Relaxed structures from a DFT study of a Ge dangling bond (backed by three Ge) near the interface of HfO2 on Ge(001)

They can include metastable forms and reference structures, such as a clean host or a free molecule. Learned potentials proposed many of the starting structures, and made any amorphous part.

A reaction's end (Ge88H5Hf37O86, charge +1), relaxed in r2SCAN:
216
Lattice="11.3521 0 0 0 11.3521 0 -0.0988 -0.4446 27.7928" pbc="T T T"
Ge 11.054 8.816 0.37
Ge 0.413 2.456 0.482
Ge 5.261 3.583 0.488
Ge 8.215 5.553 0.51
Ge 5.888 7.973 0.477
Ge 8.751 0.023 0.638
Ge 2.627 11.311 0.592
Ge 3.268 5.124 0.682
H 4.866 1.992 0.891
Ge 9.858 7.051 1.655
Ge 7.12 9.799 1.699
Ge 10.113 1.41 2.039
Ge 1.487 4.094 1.955
Ge 4.254 6.952 1.973
Ge 1.261 9.852 1.968
Ge 4.085 1.159 2.128
Ge 7.021 4.15 2.074
Ge 11.317 5.626 3.156
Ge 8.522 8.43 3.237
Ge 2.783 8.422 3.282
Ge 5.749 11.164 3.273
Ge 8.543 2.74 3.367
Ge 2.816 2.744 3.489
Ge 5.68 5.63 3.478
Ge 0.021 11.274 3.497
Ge 7.121 1.27 4.728
Ge 9.941 4.244 4.718
Ge 1.379 6.975 4.683
Ge 4.242 9.827 4.722
Ge 4.275 4.164 4.836
Ge 7.127 7.077 4.781
Ge 9.896 9.809 4.766
Ge 1.438 1.317 4.902
Ge -0.011 8.386 6.139
Ge 5.709 2.704 6.166
Ge -0.017 2.798 6.194
Ge 2.801 5.589 6.152
Ge 8.531 5.637 6.177
Ge 5.669 8.447 6.186
Ge 2.882 11.236 6.23
Ge 8.504 11.237 6.181
Ge 4.305 1.322 7.627
Ge 9.91 1.336 7.585
Ge 1.423 4.197 7.614
Ge 7.111 4.165 7.562
Ge 4.219 7.007 7.57
Ge 9.948 7.018 7.626
Ge 1.407 9.796 7.571
Ge 7.092 9.856 7.617
Ge -0.01 -0.115 8.967
Ge 5.703 -0.095 9.049
Ge 2.862 2.763 9.003
Ge 8.523 2.778 9.009
Ge 0.008 5.598 9.033
Ge 5.647 5.571 8.959
Ge 2.8 8.395 9.014
Ge 8.535 8.461 9.031
Ge 1.414 1.31 10.345
Ge 7.075 7.002 10.346
Ge 7.125 1.353 10.431
Ge 9.976 4.161 10.441
Ge 4.233 9.819 10.389
Ge 4.249 4.198 10.458
Ge 1.371 7.024 10.488
Ge 9.959 9.872 10.497
Ge 2.81 -0.093 11.758
Ge 0.042 2.674 11.822
Ge 5.694 2.751 11.835
Ge 8.541 5.656 11.757
Ge 5.633 8.37 11.767
Ge 8.586 0.019 11.89
Ge 2.748 5.564 11.883
Ge 0.006 8.455 11.983
Ge 7.296 4.08 13.144
Ge 7.056 9.9 13.07
Ge 4.168 1.355 13.171
Ge 4.196 6.966 13.242
Ge 1.33 4.136 13.31
Ge 1.488 9.92 13.342
Ge 10.055 1.339 13.422
Ge 9.9 6.988 13.362
Ge 5.9 5.627 14.296
Ge 5.513 -0.187 14.439
Ge 8.19 8.351 14.541
Ge 9.134 3.28 14.619
Ge 10.823 5.087 14.554
Ge 3.187 8.726 14.631
Ge 2.629 2.542 14.676
O 6.758 7.215 14.691
Ge 0.275 0.08 14.903
O 4.382 9.995 15.231
O 1.487 1.341 15.521
H 6.329 0.466 15.568
O 5.837 5.187 16.01
H 11.274 5.339 15.98
O 3.544 2.857 16.109
O 2.566 8.465 16.227
O 7.983 8.806 16.246
O 8.727 2.993 16.326
O 2.984 5.642 16.347
O 10.875 10.802 16.33
O 8.447 5.925 16.654
Hf 6.554 7.107 16.847
O -0.019 7.917 17.013
O 4.937 8.063 17.18
O 4.305 0.536 17.324
Hf 1.806 6.906 17.422
O 8.053 0.491 17.47
O 5.765 3.023 17.495
Hf 7.478 4.171 17.453
Hf 3.965 4.409 17.534
O 2.057 10.648 17.535
Hf 3.994 9.807 17.556
Hf 2.405 1.311 17.712
O 0.232 5.648 17.909
Hf 6.184 1.101 17.953
Hf 0.223 9.715 18.035
O 2.181 3.335 18.091
Hf 8.144 9.818 18.144
Hf 9.801 6.725 18.18
O 6.081 10.272 18.201
O 5.807 5.62 18.351
Hf 9.71 1.553 18.476
O 7.583 7.701 18.512
O 0.479 1.209 18.566
O 9.834 8.623 18.848
O 9.835 10.901 18.82
O 2.78 5.68 18.883
O 1.838 8.332 18.892
O 8.015 2.7 18.965
O 10.438 3.473 18.953
O 8.294 5.246 18.952
Hf 0.882 4.274 19.275
O 3.928 9.887 19.57
O 2.865 1.128 19.747
O 5.733 0.973 19.853
O 4.228 3.762 19.859
Hf 6.756 6.434 19.919
O 0.55 10.222 20.062
O 7.736 10.183 20.123
O 10.208 6.136 20.159
Hf 9.045 4.017 20.445
O 5.946 8.163 20.501
O 10.063 1.37 20.591
Hf 5.727 10.242 20.559
Hf 0.976 0.868 20.651
Hf 2.397 9.103 20.745
O 1.243 2.888 20.812
Hf 3.383 5.437 20.838
Hf 4.411 2.09 20.886
Hf 9.578 10.39 20.931
O 1.225 5.454 20.999
O 7.834 5.434 21.318
O 3.331 7.363 21.32
O 5.351 5.781 21.462
O 10.434 3.924 21.898
Hf 10.952 6.762 21.912
O 9.528 8.575 21.893
O 8.045 3.007 22.038
O 4.164 9.554 22.034
O 2.005 10.849 21.981
O 0.886 8.327 22.127
O 5.423 0.328 22.212
O 8.358 0.141 22.347
O 10.886 -0.135 22.361
Hf 5.151 7.763 22.386
O 3.204 1.759 22.472
O 5.325 3.16 22.5
O 3.026 4.417 22.539
Hf 0.995 3.909 22.606
Hf 9.658 1.832 22.711
Hf 6.773 4.493 22.745
O 6.74 9.216 22.718
Hf 3.642 -0.115 23.279
O 9.512 6.445 23.338
O 0.35 2.053 23.356
O 6.753 6.691 23.369
Hf 0.595 9.882 23.441
O 0.611 5.742 23.507
Hf 8.371 8.212 23.631
Hf 6.805 -0.181 23.715
Hf 3.84 3.222 23.97
O 4.584 7.486 24.319
O 2.43 9.891 24.303
O 9.56 3.415 24.415
O 10.323 9.063 24.428
O 9.278 0.989 24.602
O 4.992 10.429 24.614
O 6.707 1.627 24.734
O 1.844 3.715 24.66
O 7.374 4.529 24.717
O 4.854 4.722 24.841
O 3.094 1.418 24.919
O 7.964 9.891 24.883
Hf 9.367 5.394 25.041
O 0.286 -0.132 25.131
Hf 1.12 1.739 25.197
Hf 6.068 6.303 25.274
Hf 1.424 5.762 25.409
O 8.112 6.996 25.467
Hf 3.684 8.886 25.529
Hf 8.245 2.462 25.602
Hf 9.708 10.64 25.568
O 2.163 7.555 25.666
O 10.983 5.77 26.152
O 5.241 7.814 26.638
O 11.207 2.461 26.657
H 5.631 2.723 26.869
O 2.543 5.002 26.922
H 0.329 8.063 26.862
O 8.501 0.595 26.983
O 8.634 4.118 26.95
O 3.413 9.928 27.256
O 1.589 0.859 27.624
O 6.679 6.032 27.627
O 9.853 9.769 27.569

A reaction's end (Ge88H5Hf37O86, charge +1), relaxed in r2SCAN:
216
Lattice="11.3521 0 0 0 11.3521 0 -0.0988 -0.4446 27.7928" pbc="T T T"
Ge 4.831 3.122 0.449
Ge 11.097 8.859 0.377
Ge 0.414 2.47 0.479
Ge 8.275 5.614 0.479
Ge 5.903 7.979 0.479
Ge 2.691 0.024 0.602
Ge 8.754 0.032 0.64
Ge 3.262 5.091 0.679
H 6.376 3.38 1.094
Ge 9.901 7.094 1.662
Ge 7.115 9.819 1.699
Ge 4.261 6.931 1.95
Ge 4.201 1.338 1.973
Ge 10.13 1.406 2.042
Ge 1.477 4.095 1.975
Ge 1.313 9.898 1.954
Ge 7.225 4.297 2.218
Ge 11.325 5.635 3.167
Ge 8.515 8.439 3.232
Ge 5.717 11.224 3.211
Ge 2.796 8.423 3.264
Ge 8.61 2.723 3.436
Ge 2.804 2.684 3.468
Ge 5.628 5.615 3.498
Ge 0.031 11.264 3.498
Ge 7.105 1.262 4.72
Ge 1.392 6.987 4.681
Ge 4.258 9.852 4.684
Ge 4.235 4.119 4.833
Ge 9.983 4.261 4.762
Ge 7.129 7.067 4.771
Ge 9.897 9.807 4.764
Ge 1.431 1.314 4.912
Ge 2.803 5.588 6.149
Ge -0.009 8.388 6.139
Ge 5.708 2.701 6.165
Ge 0.001 2.794 6.223
Ge 8.53 5.638 6.188
Ge 5.667 8.457 6.162
Ge 2.885 11.228 6.219
Ge 8.499 11.235 6.175
Ge 4.305 1.313 7.624
Ge 9.902 1.335 7.587
Ge 1.437 4.201 7.628
Ge 7.106 4.163 7.564
Ge 4.223 7.013 7.557
Ge 9.951 7.021 7.628
Ge 1.411 9.797 7.57
Ge 7.095 9.849 7.611
Ge -0.011 -0.115 8.964
Ge 5.704 -0.103 9.045
Ge 2.871 2.759 9.008
Ge 8.517 2.776 9.011
Ge 0.008 5.597 9.037
Ge 5.646 5.576 8.956
Ge 2.801 8.392 9.01
Ge 8.536 8.46 9.033
Ge 1.413 1.309 10.344
Ge 7.076 7 10.347
Ge 7.121 1.348 10.431
Ge 9.974 4.158 10.442
Ge 4.233 9.815 10.388
Ge 4.254 4.199 10.46
Ge 1.373 7.023 10.489
Ge 9.96 9.873 10.498
Ge 2.809 -0.097 11.756
Ge 0.041 2.672 11.823
Ge 5.694 2.748 11.838
Ge 8.54 5.652 11.759
Ge 5.632 8.367 11.769
Ge 8.585 0.016 11.891
Ge 2.748 5.561 11.884
Ge 0.006 8.452 11.983
Ge 7.298 4.074 13.148
Ge 7.054 9.898 13.072
Ge 4.165 1.353 13.171
Ge 4.196 6.963 13.244
Ge 1.329 4.134 13.311
Ge 1.489 9.916 13.341
Ge 10.054 1.336 13.422
Ge 9.9 6.986 13.362
Ge 5.9 5.622 14.297
Ge 5.509 -0.19 14.44
Ge 8.188 8.346 14.543
Ge 9.137 3.277 14.624
Ge 10.824 5.086 14.556
Ge 3.184 8.721 14.633
Ge 2.627 2.538 14.677
O 6.758 7.21 14.693
Ge 0.273 0.075 14.901
O 4.377 9.993 15.232
O 1.484 1.337 15.52
H 6.322 0.467 15.569
O 5.836 5.182 16.011
H 11.273 5.344 15.982
O 3.535 2.852 16.114
O 2.561 8.461 16.228
O 7.981 8.799 16.248
O 8.731 2.989 16.333
O 10.873 10.795 16.326
O 2.979 5.639 16.352
O 8.443 5.919 16.657
Hf 6.55 7.103 16.849
O -0.026 7.913 17.015
O 4.933 8.062 17.178
O 4.299 0.533 17.326
Hf 1.8 6.902 17.425
O 8.046 0.487 17.466
O 5.76 3.02 17.497
Hf 7.473 4.167 17.453
Hf 3.958 4.404 17.54
O 2.053 10.645 17.537
Hf 3.99 9.804 17.558
Hf 2.398 1.309 17.709
O 0.225 5.645 17.914
Hf 6.179 1.097 17.954
Hf 0.218 9.711 18.033
O 2.172 3.332 18.093
Hf 8.139 9.815 18.143
Hf 9.793 6.721 18.184
O 6.076 10.269 18.2
O 5.798 5.618 18.353
Hf 9.704 1.551 18.469
O 7.578 7.695 18.514
O 0.473 1.208 18.563
O 9.828 8.62 18.85
O 9.831 10.898 18.812
O 2.771 5.676 18.888
O 1.833 8.329 18.893
O 8.006 2.692 18.967
O 10.429 3.469 18.955
O 8.285 5.239 18.955
Hf 0.872 4.269 19.279
O 3.927 9.883 19.573
O 2.859 1.124 19.745
O 5.727 0.968 19.855
O 4.22 3.76 19.859
Hf 6.748 6.427 19.922
O 0.544 10.219 20.061
O 7.732 10.182 20.121
O 10.196 6.135 20.162
Hf 9.03 4.004 20.448
O 5.943 8.158 20.505
Hf 0.97 0.865 20.648
O 10.055 1.362 20.585
Hf 5.727 10.238 20.564
Hf 2.394 9.103 20.745
O 1.241 2.884 20.816
Hf 3.375 5.435 20.841
Hf 4.402 2.085 20.882
Hf 9.575 10.391 20.926
O 1.213 5.453 21.005
O 7.818 5.418 21.32
O 3.324 7.361 21.323
O 5.34 5.779 21.467
O 10.427 3.902 21.893
Hf 10.951 6.766 21.906
O 9.527 8.58 21.89
O 8.037 2.999 22.049
O 4.16 9.551 22.037
O 2.002 10.847 21.98
O 0.885 8.327 22.13
O 5.421 0.325 22.214
O 8.355 0.136 22.346
O 10.884 -0.132 22.357
Hf 5.145 7.76 22.39
O 3.202 1.754 22.476
O 5.317 3.152 22.489
O 3.014 4.415 22.541
Hf 0.985 3.903 22.611
Hf 9.66 1.826 22.708
O 6.735 9.219 22.718
Hf 6.76 4.486 22.754
Hf 3.641 -0.12 23.281
O 9.501 6.449 23.317
O 0.351 2.048 23.363
O 6.754 6.691 23.368
Hf 0.592 9.885 23.441
O 0.58 5.729 23.518
Hf 8.367 8.218 23.625
Hf 6.805 -0.175 23.718
Hf 3.837 3.218 23.963
O 4.59 7.488 24.326
O 2.427 9.889 24.305
O 9.577 3.414 24.414
O 10.319 9.065 24.426
O 9.271 0.987 24.597
O 4.991 10.431 24.617
O 6.704 1.633 24.744
O 1.842 3.713 24.663
O 7.396 4.526 24.719
O 4.882 4.717 24.802
O 3.096 1.422 24.926
O 7.959 9.891 24.885
Hf 9.384 5.396 25.012
O 0.281 -0.132 25.13
Hf 1.118 1.737 25.207
Hf 6.078 6.303 25.273
Hf 1.418 5.757 25.416
O 8.12 6.991 25.46
Hf 3.68 8.887 25.537
Hf 8.254 2.469 25.597
Hf 9.704 10.641 25.569
O 2.163 7.548 25.661
O 10.976 5.768 26.162
O 5.24 7.802 26.644
O 11.192 2.466 26.655
H 5.281 2.3 26.852
O 2.55 4.998 26.917
H 0.329 8.077 26.854
O 8.5 0.601 26.983
O 8.625 4.101 26.965
O 3.402 9.931 27.253
O 1.592 0.883 27.605
O 6.712 6.048 27.638
O 9.866 9.786 27.573

A reaction's end (Ge88H5Hf37O86, charge +1), relaxed in r2SCAN:
216
Lattice="11.3521 0 0 0 11.3521 0 -0.0988 -0.4446 27.7928" pbc="T T T"
Ge 5.32 3.143 0.226
Ge 11.045 8.852 0.411
Ge 0.433 2.495 0.479
Ge 5.819 7.961 0.533
Ge 2.708 0.086 0.636
Ge 3.436 4.907 0.553
Ge 8.091 5.5 0.583
Ge 8.719 0.044 0.701
Ge 9.804 7.048 1.633
Ge 7.072 9.814 1.715
Ge 4.303 1.51 1.832
Ge 1.545 4.143 1.918
Ge 4.153 6.864 1.927
Ge 1.3 9.929 1.943
Ge 10.099 1.474 2.037
Ge 6.817 4.034 2.023
Ge 11.304 5.627 3.106
Ge 2.766 8.425 3.243
Ge 8.486 8.433 3.227
Ge 5.647 11.274 3.158
Ge 8.483 2.8 3.333
Ge 2.832 2.701 3.407
Ge 5.626 5.616 3.448
Ge 0.001 -0.052 3.475
Ge 1.353 6.988 4.633
Ge 4.237 9.873 4.636
Ge 7.085 1.275 4.659
Ge 9.922 4.258 4.675
Ge 7.086 7.065 4.735
Ge 9.872 9.826 4.724
Ge 4.219 4.154 4.791
Ge 1.439 1.347 4.851
Ge 8.471 -0.095 6.138
Ge 5.691 2.718 6.123
Ge 2.767 5.603 6.121
Ge 11.322 8.401 6.104
Ge 5.644 8.481 6.131
Ge 11.322 2.819 6.156
Ge 8.513 5.647 6.15
Ge 2.875 11.248 6.186
Ge 9.893 1.352 7.521
Ge 7.091 4.175 7.516
Ge 4.208 7.023 7.503
Ge 1.4 9.81 7.516
Ge 4.295 1.337 7.581
Ge 1.397 4.216 7.581
Ge 9.932 7.034 7.584
Ge 7.079 9.866 7.568
Ge -0.026 -0.1 8.927
Ge 5.638 5.596 8.931
Ge 5.703 -0.071 9.027
Ge 2.849 2.781 8.977
Ge 8.514 2.793 8.979
Ge -0.013 5.622 9.032
Ge 2.791 8.404 8.98
Ge 8.525 8.48 9.012
Ge 1.395 1.324 10.293
Ge 7.078 7.012 10.31
Ge 4.243 9.816 10.327
Ge 7.142 1.366 10.402
Ge 4.244 4.216 10.415
Ge 9.952 4.17 10.412
Ge 1.378 7.043 10.461
Ge 9.966 9.885 10.462
Ge 2.798 -0.097 11.713
Ge 0.038 2.688 11.817
Ge 5.686 2.762 11.812
Ge 8.515 5.665 11.774
Ge 5.643 8.395 11.761
Ge 8.611 0.033 11.896
Ge 2.757 5.581 11.883
Ge 0.016 8.479 11.986
Ge 4.162 1.338 13.089
Ge 7.251 4.092 13.14
Ge 7.058 9.933 13.054
Ge 4.204 7.004 13.218
Ge 1.333 4.147 13.28
Ge 9.913 7.001 13.341
Ge 1.49 9.97 13.324
Ge 10.071 1.367 13.432
Ge 5.534 -0.127 14.433
Ge 5.877 5.658 14.354
Ge 8.195 8.375 14.532
Ge 2.702 2.577 14.629
Ge 9.108 3.322 14.615
Ge 10.839 5.106 14.558
Ge 3.218 8.78 14.624
O 6.807 7.205 14.713
Ge 0.376 0.167 14.979
O 4.441 10.023 15.227
H 6.321 0.602 15.526
O 1.613 1.405 15.563
O 3.934 3.116 15.679
H -0.056 5.33 15.99
O 5.881 5.258 16.067
O 3.094 5.621 16.185
O 2.675 8.427 16.209
O 8.028 8.819 16.229
O 8.694 3.042 16.29
O 11.032 10.775 16.375
O 8.525 5.939 16.702
Hf 6.684 7.138 16.904
O 0.193 7.777 16.919
Hf 4.14 4.369 17.349
O 5.002 7.999 17.272
O 4.362 0.685 17.438
Hf 1.989 6.785 17.371
O 2.228 10.616 17.406
O 8.245 0.538 17.548
O 5.883 3.034 17.459
Hf 7.587 4.209 17.558
Hf 4.193 9.804 17.551
O 2.374 3.222 17.839
O 6.192 10.368 17.762
Hf 2.46 1.185 17.947
O 0.375 5.576 17.929
Hf 0.524 9.551 17.93
Hf 6.288 1.136 18.033
Hf 9.967 6.787 18.129
Hf 8.246 9.898 18.129
O 6.024 5.6 18.41
O 9.957 8.834 18.396
O 7.709 7.748 18.564
O 0.465 1.242 18.651
Hf 9.732 1.548 18.681
O 3.014 5.567 18.735
O 2.026 8.246 18.828
O 10.473 3.516 18.933
O 7.997 2.706 19.02
Hf 1.028 4.071 19.13
O 8.512 5.265 19.05
O 9.732 11.037 19.418
O 4.065 9.855 19.587
O 5.764 0.854 19.918
O 2.849 1.03 19.905
O 4.289 3.619 19.861
O 0.893 10.227 19.859
Hf 6.919 6.476 19.984
O 7.537 10.055 20.034
O 10.373 6.698 20.063
Hf 9.132 3.958 20.533
O 5.949 8.112 20.602
Hf 3.478 5.351 20.733
Hf 2.419 9.062 20.734
Hf 0.821 0.777 20.751
O 9.994 1.844 20.799
O 1.196 2.793 20.79
O 1.394 5.296 20.765
Hf 5.674 10.201 20.805
Hf 4.442 2.013 20.966
Hf 9.151 10.28 21.215
O 3.337 7.277 21.291
O 7.937 5.449 21.398
O 5.421 5.726 21.466
O 10.533 4.525 21.835
Hf 10.852 6.717 21.967
O 9.332 8.447 21.999
O 0.814 8.353 22.087
O 4.056 9.489 22.114
O 1.9 10.848 22.078
O 10.755 -0.189 22.217
O 8.098 3.073 22.16
O 5.33 0.289 22.346
O 8.127 0.177 22.363
Hf 5.071 7.671 22.425
O 3.184 1.739 22.528
O 5.367 3.112 22.532
Hf 1.059 3.963 22.494
O 3.097 4.356 22.47
Hf 6.745 4.527 22.771
O 6.669 9.239 22.769
Hf 9.52 1.789 22.855
O 0.206 2.14 23.278
Hf 3.523 -0.127 23.385
O 0.823 5.829 23.421
O 6.696 6.666 23.449
Hf 0.52 9.855 23.428
O 9.521 6.417 23.531
Hf 8.276 8.111 23.796
Hf 6.678 -0.212 23.932
Hf 3.84 3.172 23.986
O 4.52 7.464 24.367
O 10.229 9.083 24.446
O 2.294 9.858 24.388
O 9.428 3.275 24.513
O 8.861 0.863 24.613
O 1.827 3.682 24.56
O 4.891 10.393 24.691
O 6.397 1.637 24.825
O 7.271 4.462 24.767
O 4.771 4.732 24.83
O 2.988 1.366 24.943
O 0.077 -0.02 25.006
O 7.844 9.791 25.015
Hf 1.026 1.796 25.156
Hf 9.286 5.292 25.176
Hf 1.444 5.712 25.387
Hf 5.965 6.263 25.369
O 8.037 6.915 25.567
Hf 3.58 8.836 25.611
Hf 9.603 10.627 25.621
Hf 7.966 2.451 25.68
O 2.107 7.51 25.77
O 10.992 5.659 26.099
O 11.232 2.529 26.653
O 5.163 7.8 26.685
O 2.566 4.893 26.863
H 0.235 8.047 26.872
O 8.425 0.609 27.033
O 8.548 4.102 26.986
H 5.472 10.835 27.15
H 6.085 -0.1 27.231
O 3.335 9.915 27.285
O 1.489 0.809 27.594
O 9.824 9.803 27.597
O 6.607 6.031 27.655

A reaction's end (Ge88H5Hf37O86, charge +1), relaxed in r2SCAN:
216
Lattice="11.3521 0 0 0 11.3521 0 -0.0988 -0.4446 27.7928" pbc="T T T"
Ge 11.102 8.894 0.398
Ge 0.401 2.458 0.478
Ge 5.814 7.947 0.495
Ge 8.709 0.022 0.633
Ge 2.739 0.068 0.584
Ge 5.214 3.29 0.669
Ge 3.378 5.015 0.698
H 7.988 5.103 1.537
Ge 9.86 7.104 1.597
Ge 7.06 9.801 1.688
Ge 4.266 1.413 1.92
Ge 1.497 4.093 1.929
Ge 1.333 9.955 1.941
Ge 10.075 1.418 2.03
Ge 4.205 6.907 2
Ge 6.96 4.125 2.134
Ge 11.278 5.597 3.103
Ge 8.468 8.418 3.201
Ge 5.666 11.219 3.204
Ge 2.752 8.429 3.269
Ge 2.804 2.679 3.44
Ge 8.498 2.723 3.39
Ge 5.63 5.605 3.523
Ge -0.002 11.278 3.478
Ge 1.33 6.969 4.647
Ge 7.079 1.232 4.716
Ge 9.917 4.227 4.707
Ge 4.227 9.845 4.685
Ge 9.87 9.79 4.73
Ge 4.2 4.13 4.831
Ge 7.101 7.062 4.776
Ge 1.413 1.321 4.886
Ge 5.675 2.689 6.149
Ge 2.749 5.578 6.138
Ge 11.306 8.374 6.121
Ge 11.319 2.795 6.186
Ge 8.512 5.626 6.17
Ge 5.645 8.457 6.161
Ge 2.854 11.229 6.208
Ge 8.473 11.209 6.164
Ge 7.083 4.148 7.545
Ge 4.193 7 7.539
Ge 4.278 1.308 7.618
Ge 9.883 1.321 7.561
Ge 1.394 4.191 7.62
Ge 9.923 7.007 7.622
Ge 1.384 9.786 7.551
Ge 7.072 9.837 7.617
Ge 5.621 5.56 8.941
Ge 5.684 -0.105 9.042
Ge 11.318 -0.126 8.95
Ge 2.844 2.754 9.002
Ge 8.497 2.76 8.994
Ge -0.022 5.588 9.038
Ge 2.778 8.384 8.996
Ge 8.51 8.441 9.037
Ge 1.39 1.298 10.336
Ge 7.049 6.974 10.349
Ge 7.105 1.341 10.43
Ge 9.946 4.143 10.438
Ge 4.215 9.803 10.379
Ge 4.24 4.186 10.459
Ge 1.356 7.013 10.481
Ge 9.942 9.862 10.492
Ge 2.796 -0.104 11.746
Ge 0.019 2.662 11.82
Ge 5.689 2.74 11.85
Ge 8.508 5.62 11.772
Ge 5.608 8.35 11.766
Ge 8.568 0.005 11.89
Ge 2.736 5.555 11.879
Ge -0.008 8.441 11.977
Ge 7.037 9.879 13.066
Ge 4.157 1.335 13.172
Ge 7.286 4.051 13.202
Ge 1.322 4.122 13.303
Ge 4.18 6.947 13.256
Ge 9.885 6.966 13.35
Ge 1.489 9.9 13.328
Ge 10.039 1.328 13.426
Ge 5.877 5.605 14.335
Ge 5.496 -0.214 14.441
Ge 8.168 8.321 14.529
Ge 10.829 5.083 14.559
Ge 3.175 8.713 14.645
Ge 2.631 2.535 14.678
Ge 9.155 3.262 14.676
O 6.739 7.192 14.726
Ge 0.277 0.064 14.868
O 4.384 9.964 15.259
O 1.481 1.328 15.517
H 6.311 0.462 15.56
H 11.285 5.359 15.979
O 5.83 5.185 16.062
O 3.495 2.843 16.156
O 2.554 8.457 16.246
O 7.979 8.776 16.243
O 10.89 10.768 16.294
O 8.813 2.989 16.421
O 2.999 5.634 16.415
O 8.443 5.91 16.698
Hf 6.543 7.103 16.879
O -0.009 7.904 17.04
O 4.908 8.022 17.244
O 4.286 0.528 17.319
O 8.031 0.517 17.434
O 5.77 3.018 17.524
Hf 7.491 4.174 17.497
Hf 1.824 6.905 17.465
Hf 3.971 4.4 17.594
Hf 3.99 9.788 17.585
O 2.06 10.657 17.555
Hf 2.397 1.331 17.664
Hf 6.156 1.075 17.933
O 0.243 5.658 17.955
Hf 0.227 9.725 18.004
Hf 8.142 9.837 18.084
O 6.082 10.259 18.135
O 2.19 3.342 18.156
Hf 9.805 6.745 18.197
Hf 9.707 1.607 18.408
O 5.815 5.604 18.416
O 0.48 1.234 18.539
O 7.594 7.691 18.536
O 9.841 10.946 18.727
O 9.827 8.662 18.824
O 1.873 8.352 18.909
O 8.033 2.71 19.004
O 10.459 3.494 19.001
O 8.311 5.244 19.006
O 2.771 5.678 18.968
Hf 0.902 4.306 19.328
O 3.965 9.895 19.611
O 2.864 1.133 19.733
O 5.746 0.945 19.848
O 4.245 3.777 19.913
Hf 6.778 6.433 19.958
O 0.509 10.227 20.055
O 7.755 10.196 20.059
O 10.231 6.179 20.187
Hf 9.044 3.986 20.481
O 5.937 8.141 20.517
Hf 0.988 0.872 20.601
O 10.064 1.362 20.555
Hf 5.785 10.236 20.612
O 1.246 2.884 20.847
Hf 2.427 9.103 20.758
Hf 9.617 10.455 20.811
Hf 4.413 2.057 20.869
Hf 3.419 5.438 20.925
O 1.234 5.46 21.113
O 7.841 5.421 21.388
O 3.358 7.37 21.351
O 5.386 5.811 21.605
O 9.557 8.626 21.759
O 10.435 3.891 21.941
Hf 10.988 6.749 21.923
O 2.007 10.85 21.97
O 8.047 2.967 22.068
O 4.156 9.545 22.072
O 5.421 0.35 22.225
O 0.896 8.31 22.166
O 10.88 -0.109 22.333
O 8.351 0.114 22.285
Hf 5.178 7.806 22.449
O 3.21 1.769 22.485
O 5.321 3.13 22.453
O 3.02 4.44 22.633
O 6.733 9.329 22.569
Hf 9.683 1.774 22.717
Hf 1.016 3.833 22.658
Hf 6.764 4.436 22.778
Hf 3.649 -0.124 23.302
O 9.487 6.596 23.338
O 0.383 2.004 23.406
Hf 8.428 8.389 23.405
Hf 0.585 9.921 23.429
O 6.891 6.902 23.589
Hf 6.84 -0.088 23.728
O 0.372 5.567 23.667
Hf 3.894 3.147 23.975
O 4.546 7.4 24.33
O 10.273 9.106 24.346
O 2.404 9.912 24.326
O 9.664 3.265 24.429
O 9.041 0.909 24.538
O 7.561 4.507 24.639
O 5.016 10.389 24.588
O 6.567 1.725 24.717
O 1.91 3.653 24.707
O 5.037 4.689 24.697
Hf 9.682 5.258 24.817
O 7.906 9.825 24.842
O 3.144 1.365 24.925
O 0.196 -0.123 25.124
Hf 1.159 1.689 25.269
Hf 6.061 6.274 25.317
Hf 1.505 5.68 25.498
Hf 3.669 8.868 25.536
Hf 8.173 2.52 25.589
O 2.152 7.515 25.637
Hf 9.635 10.64 25.569
O 8.39 6.533 25.973
O 11.063 5.593 26.239
O 11.209 2.462 26.642
O 5.25 7.827 26.618
O 8.439 0.56 26.947
O 2.757 4.999 26.898
H 0.307 8.082 26.866
H 5.562 2.469 27.037
O 8.556 3.964 27.024
O 3.377 9.914 27.224
O 9.829 9.78 27.55
O 1.575 0.864 27.554
Ge 8.355 5.642 27.551
O 6.541 5.957 27.636
